Relaxed structures: amorphous SiO2/HfO2 with an oxide layer of 75% Tb and 25% Sr

Each slab has the added oxide between SiO2 below and HfO2 above. Learned potentials melted, quenched and relaxed it. DFT then relaxed only its middle, for up to 12 steps.

A slab (Hf24O107Si24Sr2Tb6), relaxed in r2SCAN:
163
Lattice="10.5 0 0 0 10.5 0 0 0 29" pbc="T T F"
O 8.038 7.598 5.231
O 1.297 8.131 5.316
O 9.515 9.741 5.254
O 1.614 5.299 5.434
O 1.598 0.231 5.481
O 8.597 4.931 5.617
O 2.584 2.646 5.73
O 6.602 9.758 5.71
Si 0.568 9.525 5.814
Si 8.099 9.102 5.861
O 4.185 0.449 6.192
O 0.085 3.268 6.229
Si 1.607 3.85 6.238
Si 8.619 6.443 6.195
Si 1.216 6.733 6.157
Si 2.69 1.112 6.313
O 10.165 6.702 6.596
Si 9.147 3.828 6.692
Si 5.559 10.349 6.85
O 7.977 2.748 6.858
O 0.426 9.484 7.44
O 2.138 6.81 7.492
O 8.351 9.051 7.473
O 6.371 1.012 7.597
O 7.773 6.522 7.568
O 2.039 4.202 7.757
O 2.243 1.185 7.883
O 9.152 0.88 8.058
Si 7.746 1.691 8.053
O 5.19 9.317 8.082
O 9.245 4.48 8.2
Si 9.56 9.828 8.228
Si 2.451 5.575 8.505
Si 8.066 5.465 8.748
O 6.657 4.666 8.827
O 4.051 5.562 8.75
Si 2.723 1.428 9.392
O 7.584 2.197 9.577
Si 5.437 5.467 9.642
O 3.862 2.599 9.651
Si 4.907 9.692 9.668
O 3.556 0.073 9.832
O 1.378 5.573 9.769
O 9.709 9.496 9.766
O 6.221 0.008 10.126
O 8.974 5.976 10.064
O 6.222 6.732 10.161
O 1.537 1.59 10.422
Si 0.054 5.945 10.641
Si 6.913 1.322 10.741
O 4.623 8.657 10.928
O 4.976 4.586 10.977
O 0.328 7.484 11.026
Si 4.455 3.056 11.101
Si 10.147 8.917 11.171
O 5.834 2.231 11.507
O 7.999 0.803 11.804
O 10.389 5.137 12.037
O 8.718 8.723 12.013
O 0.615 9.756 12.118
Sr 7.419 6.488 12.181
Tb 2.19 0.896 12.322
O 3.535 2.74 12.374
Si 4.856 8.829 12.522
Si 7.873 9.979 12.724
O 6.322 9.506 12.79
O 4.907 7.391 13.339
O 3.716 9.739 13.257
Si 10.002 5.209 13.649
O 8.424 4.907 13.914
O 0.94 1.279 14.005
O 8.618 10.191 14.098
O 10.254 6.749 14.169
Tb 0.123 8.976 14.212
O 0.253 3.919 14.319
Sr 5.128 3.14 14.359
O 7.173 7.326 14.542
Si 5.615 7.227 14.857
Si 0.751 2.517 15.013
O 7.117 2.122 15.204
O 4.112 1.187 15.303
Hf 3.656 9.785 15.438
O 5.229 5.852 15.609
O 1.809 9.204 15.604
O 5.186 8.546 15.745
O 2.102 2.849 15.798
Tb 8.357 3.688 15.925
O 10.1 2.081 16.119
O 9.549 8.984 16.115
Tb 8.236 0.536 16.168
Tb 8.579 7.079 16.193
O 9.768 5.322 16.671
Hf 3.358 1.954 17.014
O 4.274 3.707 17.142
O 3.934 10.246 17.485
O 7.039 4.504 17.58
Hf 5.25 5.401 17.705
Tb 0.608 9.076 17.675
O 1.658 0.74 17.828
O 6.872 7.287 17.788
O 6.825 10.443 17.778
O 8.417 2.383 17.851
O 1.645 7.075 17.95
O 4.339 7.261 17.994
Hf 5.506 8.932 18.222
O 1.111 3.724 18.251
O 9.559 0.059 18.405
Hf 0.216 5.67 18.359
O 9.543 7.471 18.433
Hf 10.478 1.931 18.458
O 3.721 2.018 19.102
O 3.905 5.254 19.342
Hf 7.779 3.635 19.428
Hf 2.849 0.173 19.545
Hf 7.875 0.508 19.495
Hf 7.913 6.99 19.529
Hf 2.936 7.191 19.479
Hf 2.648 3.716 19.588
O 9.131 5.21 19.556
O 1.546 9.047 19.834
O 4.155 9.066 19.772
O 6.579 5.463 19.936
O 6.935 8.948 19.9
O 6.591 2.016 19.985
O 9.22 2.111 20.046
O 1.392 1.885 20.065
O 1.492 5.558 20.055
O 2.588 0.232 21.633
O 7.839 0.232 21.637
O 2.586 3.732 21.635
O 7.838 3.731 21.639
O 2.589 7.232 21.632
O 7.84 7.23 21.637
O 0.06 0.232 21.826
O 5.311 0.232 21.829
O 0.059 3.732 21.83
O 5.309 3.73 21.829
O 0.06 7.232 21.829
O 5.313 7.231 21.828
Hf 1.175 1.983 22.116
Hf 6.426 1.982 22.122
Hf 1.174 5.483 22.116
Hf 6.425 5.48 22.12
Hf 1.176 8.982 22.114
Hf 6.427 8.981 22.119
Hf 3.839 0.23 23.219
Hf 9.091 0.23 23.22
Hf 3.838 3.729 23.22
Hf 9.089 3.731 23.223
Hf 3.839 7.23 23.216
Hf 9.09 7.231 23.222
O 2.543 1.983 23.591
O 4.985 1.981 23.646
O 7.795 1.984 23.596
O 10.237 1.98 23.643
O 2.542 5.486 23.59
O 4.984 5.479 23.642
O 7.793 5.483 23.595
O 10.236 5.482 23.644
O 2.544 8.985 23.589
O 4.986 8.98 23.642
O 7.794 8.984 23.594
O 10.237 8.982 23.642

A slab (Hf24O107Si24Sr2Tb6), relaxed in r2SCAN:
163
Lattice="10.5 0 0 0 10.5 0 0 0 29" pbc="T T F"
O 3.55 8.438 5.103
O 6.117 7.909 5.165
O 8.722 7.001 5.336
O 0.806 8.001 5.298
O 2.307 5.9 5.544
Si 2.321 7.546 5.725
O 5.354 0.035 5.762
O 6.654 5.325 5.806
Si 4.986 8.916 5.79
Si 7.18 6.887 5.895
O 6.625 2.439 6.167
Si 10.06 7.42 6.202
O 7.717 10.283 6.631
Si 6.469 0.862 6.687
O 0.992 3.598 6.738
Si 6.401 3.985 6.748
Si 1.484 5.181 6.793
O 0.138 6.085 6.963
O 4.889 4.062 7.318
O 2.421 7.739 7.34
O 9.618 8.591 7.254
O 7.299 7.582 7.381
O 4.834 8.659 7.396
Si 8.091 9.01 7.618
O 7.447 4.266 7.947
O 2.571 5.163 8.019
Si 1.266 2.675 8.073
O 0.709 1.144 8.186
Si 3.432 8.661 8.19
O 2.777 10.134 8.183
O 6.251 1.048 8.312
O 2.889 2.609 8.264
Si 3.678 4.028 8.384
O 7.798 9.473 9.111
Si 1.585 0.186 9.196
O 0.578 3.539 9.228
Si 7.36 4.717 9.533
Si 6.837 0.181 9.581
O 3.641 8.028 9.621
O 0.613 9.478 9.736
O 4.058 4.158 9.939
O 8.68 5.473 10.035
O 6.091 5.638 10.012
O 7.209 3.354 10.398
O 5.597 10.045 10.382
O 2.089 0.909 10.534
O 7.791 0.903 10.678
Si 0.479 3.603 10.815
Si 4.869 5.104 10.969
O 9.762 7.566 10.988
Si 3.303 7.766 11.134
Si 0.356 8.718 11.135
O 9.658 2.764 11.193
O 0.435 5.163 11.229
Si 8.1 2.372 11.304
Si 9.534 6.001 11.32
O 3.859 6.302 11.5
O 1.751 3.063 11.633
O 1.763 7.98 11.56
Si 4.952 10.197 11.847
O 4.122 1.076 11.93
Si 2.532 1.615 12.067
O 4.077 8.828 12.1
O 5.316 4.326 12.282
O 10.28 9.667 12.369
O 8.994 5.77 12.81
O 7.817 2.251 12.873
O 1.945 0.373 13.046
O 5.893 10.336 13.124
O 3.019 2.528 13.459
Tb 8.069 0.049 13.596
Si 0.711 10.099 13.725
Hf 1.998 4.36 13.904
O 0.245 3.308 14.034
Si 5.349 4.528 13.953
O 1.238 6.133 14.074
Tb 8.456 4.04 14.2
O 7.912 8.455 14.155
O 3.901 5.214 14.281
O 6.653 5.353 14.333
Sr 3.193 7.562 14.267
Tb 4.485 1.298 14.468
O 1.041 8.77 14.522
O 10.257 0.59 14.601
O 5.533 3.073 14.655
Tb 9.774 7.128 14.656
O 7.025 0.122 15.536
Hf 0.664 2.264 15.673
O 2.015 3.813 15.825
O 9.079 5.356 15.831
O 2.754 1.027 15.936
Hf 6.859 8.698 15.863
O 4.868 8.223 16.018
O 9.312 2.759 16.234
O 8.843 8.121 16.503
Hf 8.532 4.383 17.528
Sr 8.252 0.973 17.624
O 6.934 3.041 17.73
Hf 2.93 0.827 17.907
O 1.355 2.296 17.852
Tb 2.892 4.114 17.867
O 2.141 6.227 17.916
Tb 3.468 8.065 17.859
O 7.115 9.184 17.948
O 1.783 9.582 17.915
O 7.165 6.057 17.982
O 4.206 2.308 18.328
Hf 8.579 7.517 18.343
O 4.442 10.063 18.414
O 9.758 5.802 18.453
O 9.463 3.225 18.847
O 4.746 4.673 19.067
O 10.048 0.588 19.346
Hf 5.898 2.837 19.339
O 4.933 7.681 19.373
O 10.187 8.028 19.422
Hf 0.941 6.254 19.477
Hf 5.969 9.477 19.552
Hf 0.421 2.392 19.692
Hf 6.032 6.021 19.663
Hf 0.853 9.617 19.665
O 6.711 0.915 19.8
O 1.644 4.298 19.845
O 2.111 0.848 19.973
O 7.392 7.816 20.038
O 2.162 7.881 20.005
O 7.179 4.336 20.061
O 3.912 2.598 21.59
O 9.161 2.595 21.588
O 3.913 6.087 21.588
O 9.161 6.092 21.588
O 3.915 9.588 21.584
O 9.167 9.589 21.588
O 1.382 2.59 21.779
O 6.633 2.592 21.782
O 1.383 6.089 21.779
O 6.634 6.09 21.785
O 1.387 9.591 21.787
O 6.638 9.589 21.777
Hf 2.499 0.842 22.069
Hf 7.751 0.842 22.064
Hf 2.502 4.341 22.071
Hf 7.751 4.341 22.071
Hf 2.502 7.839 22.066
Hf 7.754 7.84 22.07
Hf 5.164 2.59 23.175
Hf 10.413 2.591 23.173
Hf 5.165 6.088 23.176
Hf 10.415 6.09 23.174
Hf 5.167 9.588 23.168
Hf 10.414 9.589 23.175
O 3.868 0.843 23.54
O 9.115 0.844 23.541
O 3.869 4.348 23.549
O 9.119 4.348 23.546
O 3.871 7.841 23.539
O 9.121 7.842 23.545
O 1.058 0.842 23.598
O 6.309 0.837 23.59
O 1.062 4.338 23.596
O 6.313 4.337 23.6
O 1.064 7.838 23.596
O 6.314 7.842 23.597

A slab (Hf24O107Si24Sr2Tb6), relaxed in r2SCAN:
163
Lattice="10.5 0 0 0 10.5 0 0 0 29" pbc="T T F"
O 10.174 3.996 5.171
O 0.719 6.55 5.239
O 10.313 9.225 5.331
O 7.575 3.194 5.473
O 2.319 4.42 5.549
O 6.128 1.006 5.649
O 9.475 1.37 5.562
O 4.923 3.544 5.823
Si 0.816 5 5.803
Si 9.132 2.937 5.879
Si 0.765 8.012 5.942
O 2.261 8.677 6.002
Si 6.217 2.586 6.15
O 4.152 6.164 6.091
Si 10.264 0.127 6.216
O 5.412 8.695 6.225
Si 3.755 4.588 6.322
O 3.888 0.28 6.402
O 1.303 0.606 6.432
Si 5.433 10.312 6.543
Si 2.505 10.096 6.804
Si 4.936 7.294 6.968
O 0.504 5.069 7.401
O 6.242 6.45 7.415
O 9.269 3.171 7.483
O 0.287 7.834 7.487
O 9.679 10.195 7.679
O 6.409 2.52 7.775
O 8.171 8.088 7.836
O 3.454 4.271 7.886
O 6.099 10.469 8.026
Si 9.619 8.668 8.236
Si 9.75 4.507 8.268
O 4.032 7.667 8.272
O 8.523 5.543 8.395
Si 7.463 6.754 8.408
O 2.544 9.824 8.397
Si 6.594 1.3 8.836
O 2.177 6.574 9.004
Si 2.715 8.201 9.035
Si 3.087 5.198 9.243
O 8.07 1.028 9.395
O 10.2 4.494 9.842
O 9.89 8.372 9.784
O 6.949 7.063 9.894
O 5.599 1.389 10.101
O 4.38 5.501 10.238
O 2.169 4.319 10.264
O 2.516 8.621 10.575
Si 8.595 0.82 10.913
Si 0.843 4.998 10.928
O 9.918 1.651 11.107
O 7.586 4.866 11.3
Si 7.268 6.401 11.335
O 1.067 6.532 11.414
Si 9.493 8.461 11.357
O 8.613 9.811 11.456
Si 5.827 1.012 11.675
O 7.429 1.51 11.896
Si 4.453 5.78 11.855
O 8.533 7.277 11.945
Si 1.939 7.89 11.964
O 5.577 10.015 12.139
O 5.865 6.62 12.217
O 0.369 8.72 12.158
Tb 8.836 3.417 12.261
O 0.365 4.307 12.301
O 3.381 6.902 12.329
Sr 1.247 0.74 12.378
O 4.908 2.041 12.443
O 4.346 4.493 12.817
O 2.485 8.917 13.198
O 2.63 2.474 13.528
Si 4.158 3.001 13.483
Tb 4.721 8.591 13.545
O 10.141 2.072 13.808
Tb 1.047 3.753 14.319
O 8.159 4.122 14.276
O 4.923 2.765 14.912
O 4.234 10.22 15.105
O 7.012 0.586 15.204
O 2.738 4.783 15.199
O 6.458 7.859 15.269
Tb 8.663 2.194 15.352
O 3.893 7.223 15.425
Tb 7.834 5.883 15.503
Sr 2.079 9.187 15.642
O 9.087 7.686 15.698
Hf 7.894 9.328 15.918
O 9.613 0.133 15.976
Hf 5.233 1.133 16.005
Si 2.854 6.106 16.035
O 10.299 3.683 16.116
O 1.46 6.836 16.411
Hf 5.272 7.683 17.026
O 6.224 5.58 17.056
O 6.338 2.455 17.331
O 6.301 9.471 17.263
O 3.778 2.308 17.477
O 3.652 5.711 17.49
O 8.935 5.513 17.621
O 3.676 8.786 17.566
O 8.819 2.111 17.703
Tb 10.19 7.446 17.728
Hf 5.069 3.976 17.799
O 8.707 9.189 17.831
Hf 10.008 0.364 17.935
Hf 10.147 3.699 18.048
O 1 9.525 17.951
O 0.831 1.859 18.325
O 1.35 4.267 18.861
O 6.379 7.437 18.866
Hf 2.622 2.258 19.096
Hf 7.393 2.174 19.201
Hf 7.593 5.769 19.176
O 1.29 7.292 19.245
Hf 2.582 9.005 19.171
O 6.372 4.042 19.32
Hf 2.561 5.811 19.288
Hf 7.277 9.288 19.263
O 6.348 0.521 19.448
O 3.247 0.422 19.639
O 3.798 3.953 19.595
O 8.92 0.42 19.687
O 8.895 3.905 19.691
O 8.851 7.33 19.694
O 3.781 7.401 19.777
O 2.485 2.182 21.331
O 7.736 2.184 21.335
O 2.477 5.668 21.334
O 7.727 5.668 21.336
O 2.484 9.172 21.333
O 7.736 9.172 21.334
O 5.011 2.177 21.528
O 10.26 2.174 21.526
O 5.003 5.676 21.535
O 10.253 5.67 21.53
O 5.006 9.173 21.529
O 10.26 9.169 21.522
Hf 3.895 0.427 21.817
Hf 9.146 0.421 21.816
Hf 3.889 3.925 21.821
Hf 9.136 3.921 21.821
Hf 3.89 7.423 21.821
Hf 9.141 7.419 21.818
Hf 1.227 2.173 22.913
Hf 6.478 2.176 22.918
Hf 1.222 5.669 22.917
Hf 6.473 5.674 22.921
Hf 1.226 9.169 22.913
Hf 6.476 9.173 22.915
O 0.079 0.419 23.341
O 2.518 0.425 23.282
O 5.329 0.425 23.343
O 7.769 0.426 23.282
O 0.072 3.92 23.347
O 2.513 3.922 23.291
O 5.322 3.925 23.35
O 7.763 3.925 23.297
O 0.075 7.422 23.346
O 2.514 7.421 23.288
O 7.766 7.421 23.287
O 5.325 7.428 23.351

A slab (Hf24O107Si24Sr2Tb6), relaxed in r2SCAN:
163
Lattice="10.5 0 0 0 10.5 0 0 0 29" pbc="T T F"
O 3.506 0.895 5.042
O 6.03 0.002 5.17
O 0.724 1.404 5.193
O 8.492 1.073 5.27
O 3.828 8.836 5.481
Si 4.524 10.298 5.706
Si 2.151 1.126 5.925
Si 9.848 1.529 6.05
O 1.508 7.546 6.043
Si 7.138 0.727 6.115
O 7.426 4.479 6.099
O 4.62 3.964 6.155
O 1.972 4.996 6.252
O 9.909 5.659 6.333
O 9.697 3.078 6.456
Si 2.565 8.672 6.526
O 1.912 10.171 6.647
O 6.497 2.115 6.686
Si 0.924 6.165 6.717
O 2.488 2.455 6.821
Si 6.124 3.7 6.758
Si 3.104 3.962 6.822
Si 8.919 4.444 6.804
O 4.598 0.019 7.344
O 7.571 10.186 7.299
O 9.974 0.565 7.363
O 3.237 8.404 8
Si 8.942 10.105 8.181
O 6.092 4.233 8.301
O 3.309 4.565 8.287
O 0.801 6.593 8.286
O 8.658 4.427 8.423
O 9.435 8.549 8.416
Si 4.135 9.627 8.628
O 5.614 8.936 9.004
Si 7.317 4.466 9.334
Si 10.382 7.517 9.273
O 8.097 10.355 9.594
Si 3.186 4.808 9.9
O 3.566 10.364 9.924
O 9.318 6.617 10.046
Si 6.779 9.458 9.976
O 6.943 5.87 10.064
O 3.302 6.424 10.238
O 1.755 4.259 10.343
O 0.67 8.316 10.425
O 7.593 3.358 10.479
Si 7.985 6.769 10.915
O 4.217 4.106 10.973
O 7.394 8.296 10.973
O 5.937 10.374 11.045
O 0.763 2.165 11.398
Si 4.307 10.161 11.382
Si 1.054 3.741 11.719
Si 3.454 7.123 11.683
O 4.297 8.526 11.707
O 10.314 4.804 11.776
O 9.356 0.537 12.035
Si 7.291 3.31 12.072
Si 0.807 8.571 12.054
O 1.298 10.119 12.138
Si 0.333 0.94 12.399
O 6.291 4.54 12.414
O 8.281 6.293 12.428
O 2.086 7.574 12.441
Si 4.68 4.514 12.519
O 3.904 0.582 12.555
O 6.772 1.924 12.595
O 4.183 6.093 12.717
Tb 7.55 10.398 12.698
Si 9.312 5.148 12.982
O 8.514 3.705 13.127
O 10.168 8.247 13.12
O 1.744 3.804 13.161
O 4.42 3.567 13.781
O 0.591 1.423 13.918
Tb 2.891 1.971 14.003
O 9.942 5.423 14.432
Sr 3.593 8.453 14.591
O 7.073 0.277 14.668
Sr 6.679 2.624 15.005
O 3.294 0.175 15.204
Tb 0.087 3.233 15.261
Tb 10.19 7.527 15.31
O 1.476 8.591 15.928
O 8.762 2.537 16.044
O 5.429 8.578 16.019
O 1.862 2.325 16.091
O 8.474 8.413 16.187
Hf 6.957 9.713 16.303
Hf 1.999 0.033 16.626
O 6.769 1.024 17.473
O 10.331 6.497 17.641
O 0.375 0.918 17.71
O 3.23 1.141 17.948
O 10.394 3.639 17.887
O 6.914 3.707 17.915
O 3.169 6.537 17.905
O 3.001 9.204 17.922
Hf 8.549 2.531 18.04
O 6.994 6.468 17.968
O 3.261 3.795 18.081
Tb 5.069 7.687 18.141
O 10.345 8.938 18.172
O 6.967 9.03 18.235
Hf 1.655 2.522 18.346
Tb 5.048 2.48 18.269
Hf 1.533 7.678 18.329
Hf 8.618 7.69 18.383
O 8.638 0.994 19.393
Hf 6.851 5.108 19.5
Hf 10.329 5.051 19.498
Hf 3.328 5.18 19.532
Hf 3.357 10.366 19.632
Hf 6.858 10.412 19.642
Hf 10.415 10.372 19.558
O 5.089 6.164 19.716
O 5.147 0.978 19.784
O 8.704 6.246 19.802
O 1.473 6.26 19.765
O 1.615 1.065 19.892
O 8.635 3.704 19.889
O 5.143 3.739 20.022
O 1.52 3.753 20.003
O 1.635 8.963 20.023
O 5.013 9.005 19.983
O 8.62 9.006 20.061
O 3.339 4.883 21.671
O 6.844 4.882 21.667
O 10.354 4.882 21.671
O 3.348 10.131 21.679
O 6.851 10.132 21.681
O 10.353 10.133 21.675
O 3.351 2.355 21.872
O 6.855 2.357 21.869
O 10.353 2.356 21.874
O 3.346 7.606 21.872
O 6.848 7.606 21.864
O 10.347 7.607 21.867
Hf 1.601 3.473 22.16
Hf 5.101 3.472 22.153
Hf 8.604 3.471 22.156
Hf 1.597 8.724 22.16
Hf 5.098 8.723 22.163
Hf 8.599 8.724 22.159
Hf 3.352 0.886 23.263
Hf 6.854 0.889 23.263
Hf 10.353 0.884 23.263
Hf 3.344 6.134 23.257
Hf 6.846 6.136 23.252
Hf 10.347 6.138 23.256
O 1.598 4.844 23.633
O 5.094 4.843 23.622
O 8.598 4.845 23.623
O 1.6 10.093 23.635
O 5.101 10.094 23.636
O 8.606 10.093 23.633
O 1.604 2.035 23.69
O 5.105 2.036 23.682
O 8.602 2.036 23.689
O 1.593 7.286 23.686
O 5.099 7.283 23.685
O 8.594 7.286 23.683

A slab (Hf24O107Si24Sr2Tb6), relaxed in r2SCAN:
163
Lattice="10.5 0 0 0 10.5 0 0 0 29" pbc="T T F"
O 4.682 3.587 5.171
O 5.248 6.187 5.249
O 3.889 1.062 5.255
O 7.399 4.626 5.283
O 4.439 8.883 5.345
O 2.062 2.992 5.608
O 0.279 1.008 5.688
Si 5.783 4.693 5.666
Si 3.622 2.554 5.894
O 9.86 3.636 5.859
O 8.658 9.953 5.944
O 9.553 6.292 6.017
Si 5.192 7.603 6.043
Si 4.602 10.347 6.053
O 6.201 0.14 6.22
Si 0.587 2.57 6.18
Si 8.778 4.847 6.184
O 6.732 8.081 6.32
O 0.325 8.695 6.455
Si 10.162 10.208 6.485
Si 7.301 9.563 6.723
Si 10.303 7.266 7.109
O 5.727 4.439 7.259
O 4.367 7.405 7.414
O 3.867 2.398 7.514
O 4.069 10.345 7.598
O 8.222 4.952 7.73
O 1.017 6.368 7.725
O 0.714 2.523 7.795
O 10.142 0.188 8.039
O 7.586 9.566 8.325
Si 6.739 4.906 8.417
O 9.318 7.638 8.353
Si 4.22 1.172 8.54
Si 10.347 1.604 8.807
O 8.818 2.143 8.892
O 3.299 5.626 8.927
Si 4.479 6.776 8.887
Si 1.699 5.904 9.108
O 6.018 6.236 9.068
O 5.722 1.116 9.19
Si 8.799 8.94 9.165
O 6.857 3.83 9.597
O 3.269 1.354 9.807
O 0.883 4.682 9.775
Si 8.038 2.866 10.121
O 1.52 7.159 10.084
O 4.075 7.787 10.142
O 0.564 1.532 10.219
O 9.456 9.27 10.498
Si 6.251 0.628 10.685
O 6.728 9.64 10.841
O 9.141 3.752 10.871
Si 2.596 7.916 11.013
O 7.408 1.748 11.108
Si 0.079 4.41 11.157
Si 3.71 1.808 11.333
O 4.014 3.355 11.534
O 2.005 9.271 11.491
O 5.002 0.871 11.744
Si 0.948 1.76 11.809
O 0.929 3.388 12.076
O 10.37 5.71 12.057
O 2.445 1.347 12.222
O 2.939 6.957 12.346
Sr 5.591 8.276 12.368
Tb 10.332 9.289 12.573
O 10.363 1.032 12.678
O 5.744 5.988 12.957
Tb 3.843 4.834 13.094
O 8.834 7.386 13.182
O 8.151 4.78 13.301
Si 9.4 5.886 13.377
Si 6.73 5.237 14.007
Si 2.504 7.518 13.96
O 1.076 8.211 14.039
Sr 8.496 1.771 14.097
O 8.871 9.981 14.126
O 3.798 8.475 14.234
O 5.836 3.887 14.343
O 3.086 3.506 14.698
O 2.62 6.091 14.734
O 10.177 5.601 14.756
Tb 8.587 8.271 15.211
O 7.094 6.119 15.293
Hf 4.682 2.615 15.497
Tb 1.183 4.246 15.597
O 6.301 1.318 15.747
Tb 4.735 9.646 15.79
O 3.504 1.072 15.935
O 10.055 2.49 15.899
O 6.613 8.697 15.883
Tb 6.571 6.875 17.315
O 4.491 8.13 17.441
O 1.636 2.809 17.516
O 4.795 2.813 17.469
O 8.888 8.22 17.466
O 8.493 0.535 17.646
Hf 10.339 1.568 17.586
O 1.372 5.413 17.608
O 1.418 0.244 17.686
O 4.727 5.515 17.65
O 8.58 5.598 17.74
O 1.403 7.956 17.706
Hf 6.635 1.32 17.788
O 4.934 0.186 17.88
Hf 3.128 1.427 17.979
Hf 3.085 6.792 18.053
Hf 10.214 6.829 18.149
O 6.919 3.047 18.742
O 10.022 3.036 18.95
Hf 4.945 4.19 19.118
O 6.713 8.294 19.113
Hf 8.488 9.45 19.146
Hf 1.459 4.049 19.188
Hf 8.403 4.341 19.234
Hf 1.387 9.377 19.239
Hf 4.934 9.222 19.272
O 3.233 2.943 19.44
O 10.2 0.217 19.628
O 6.747 0.272 19.639
O 3.11 5.449 19.638
O 3.17 8.121 19.575
O 10.155 8.178 19.625
O 3.121 0.178 19.655
O 6.613 5.395 19.683
O 10.265 5.462 19.716
O 1.425 4.308 21.327
O 4.924 4.308 21.326
O 8.419 4.31 21.329
O 1.435 9.558 21.323
O 4.936 9.558 21.328
O 8.43 9.56 21.324
O 1.427 1.587 21.517
O 4.929 1.586 21.524
O 8.428 1.59 21.521
O 1.429 6.837 21.521
O 4.931 6.837 21.523
O 8.43 6.838 21.522
Hf 3.178 0.473 21.807
Hf 6.679 0.473 21.81
Hf 10.177 0.475 21.803
Hf 3.179 5.724 21.808
Hf 6.678 5.722 21.811
Hf 10.178 5.724 21.81
Hf 1.425 3.059 22.91
Hf 4.925 3.061 22.912
Hf 8.425 3.06 22.914
Hf 1.431 8.311 22.909
Hf 4.933 8.311 22.913
Hf 8.432 8.311 22.911
O 3.173 1.916 23.333
O 6.676 1.913 23.338
O 10.177 1.912 23.334
O 3.174 4.358 23.284
O 6.668 4.355 23.287
O 10.17 4.355 23.284
O 3.18 7.167 23.333
O 6.682 7.163 23.338
O 10.182 7.165 23.337
O 3.183 9.609 23.284
O 6.684 9.607 23.286
O 10.181 9.607 23.276

A slab (Hf24O107Si24Sr2Tb6), relaxed in r2SCAN:
163
Lattice="10.5 0 0 0 10.5 0 0 0 29" pbc="T T F"
O 6.337 0.711 5.127
O 6.951 3.549 5.057
O 4.456 2.57 5.428
O 8.089 6.135 5.383
O 9.718 8.455 5.44
Si 6.037 2.273 5.569
O 7.079 8.586 5.609
O 1.895 8.942 5.591
O 0.237 0.528 5.734
Si 7.242 4.876 6.029
Si 8.378 7.651 5.975
Si 0.393 9.435 6.033
Si 6.135 9.835 6.048
O 2.039 2.406 6.064
O 3.613 6.975 6.119
O 4.548 9.423 6.098
O 5.799 5.492 6.423
Si 3.227 8.515 6.446
Si 0.662 1.818 6.64
O 9.952 2.892 6.555
Si 3.451 2.865 6.683
O 3.433 4.455 6.965
Si 4.321 5.8 6.989
O 6.229 2.314 7.166
O 8.01 4.345 7.374
O 6.647 10.227 7.546
O 8.595 7.397 7.562
O 0.296 9.447 7.646
Si 8.977 3.139 7.838
O 2.76 8.645 8.02
O 3.767 2.085 8.101
Si 6.831 1.205 8.167
O 0.946 1.65 8.251
O 8.358 1.677 8.269
O 4.397 6.359 8.486
Si 1.286 8.733 8.708
O 0.512 7.299 8.884
Si 9.341 7.307 8.995
O 9.877 3.473 9.247
O 5.963 1.382 9.509
Si 4.331 1.603 9.52
Si 0.717 2.445 9.647
O 8.803 5.932 9.643
O 8.864 8.628 9.788
O 3.738 0.187 9.947
O 1.951 3.43 9.854
O 1.21 9.669 9.952
Si 4.252 6.69 10.108
O 3.299 8.005 10.497
O 4.324 2.777 10.646
Si 9.171 4.688 10.632
O 3.497 5.367 10.638
O 0.52 1.451 10.906
O 5.634 7.035 10.917
O 7.953 0.423 11.013
Si 3.069 3.837 10.979
O 7.944 3.803 11.081
Si 3.583 9.531 11.11
Si 8.589 9.484 11.146
Si 0.873 10.402 11.36
O 10.425 5.004 11.472
Tb 6.752 2.064 11.768
O 5.026 9.408 11.841
O 10.061 9.599 11.885
O 7.611 8.516 12.035
O 2.35 10.12 12.011
Si 6.016 8.11 12.134
O 2.609 3.651 12.454
Sr 1.433 6.477 12.647
O 3.637 6.08 13.495
O 6.014 1.64 13.641
O 5.937 7.681 13.668
O 2.739 8.447 14.023
O 0.78 10.499 14.112
Tb 3.151 4.207 14.485
O 1.104 4.896 14.548
Si 1.451 9.14 14.73
Hf 4.23 7.305 14.842
O 0.336 7.896 14.757
Sr 8.347 8.123 14.974
O 5.468 5.536 15.533
Tb 5.251 1.182 15.619
O 3.541 2.546 15.824
O 4.634 9.4 15.867
Tb 0.001 0.865 16.007
Tb 0.667 6.119 16.154
O 2.958 6.36 16.182
O 1.829 9.646 16.25
O 9.16 2.53 16.353
O 6.279 3.025 16.433
O 8.871 9.943 16.448
O 8.976 6.405 16.53
Si 5.693 4.502 16.698
Hf 3.504 9.429 17.482
O 4.138 0.841 17.828
O 1.22 1.238 17.832
Hf 8.011 2.753 17.84
O 4.406 4.519 17.762
O 6.753 0.926 17.921
Tb 2.905 2.666 17.94
O 1.61 4.764 17.949
O 6.808 4.814 17.92
O 4.602 7.668 17.854
O 2 7.907 18.133
O 7.327 8.049 18.209
Hf 3.186 6.245 18.291
Hf 8.301 6.215 18.349
Hf 8.171 9.966 18.314
O 9.221 4.236 18.726
O 9.115 1.323 18.87
O 9.912 9.475 19.213
O 9.979 6.579 19.333
Hf 5.445 0.922 19.529
O 4.506 9.584 19.512
Hf 0.439 0.902 19.588
Hf 0.463 4.653 19.608
Hf 5.726 7.948 19.578
O 4.379 2.728 19.695
Hf 5.578 4.375 19.715
Hf 0.788 8.112 19.678
O 4.522 6.164 19.848
O 1.358 2.805 20.005
O 6.943 2.836 19.99
O 1.845 6.224 20.11
O 7.059 6.216 20.113
O 6.967 9.83 20.094
O 1.749 9.874 20.137
O 0.541 1.034 21.741
O 5.79 1.035 21.747
O 0.541 4.535 21.742
O 5.79 4.534 21.748
O 0.541 8.034 21.743
O 5.791 8.034 21.747
O 3.068 1.029 21.943
O 8.316 1.03 21.943
O 3.068 4.53 21.941
O 8.317 4.53 21.942
O 3.069 8.03 21.939
O 8.319 8.029 21.943
Hf 1.956 2.779 22.226
Hf 7.204 2.78 22.231
Hf 1.956 6.279 22.225
Hf 7.205 6.279 22.231
Hf 1.956 9.779 22.226
Hf 7.205 9.778 22.232
Hf 4.541 1.028 23.332
Hf 9.793 1.029 23.327
Hf 4.54 4.529 23.331
Hf 9.792 4.529 23.328
Hf 4.54 8.028 23.33
Hf 9.793 8.028 23.329
O 0.588 2.781 23.698
O 5.837 2.781 23.705
O 0.589 6.282 23.7
O 5.836 6.282 23.705
O 0.588 9.783 23.699
O 5.837 9.781 23.704
O 3.396 2.78 23.753
O 8.648 2.78 23.753
O 3.395 6.279 23.753
O 8.647 6.278 23.756
O 3.396 9.779 23.754
O 8.648 9.779 23.755
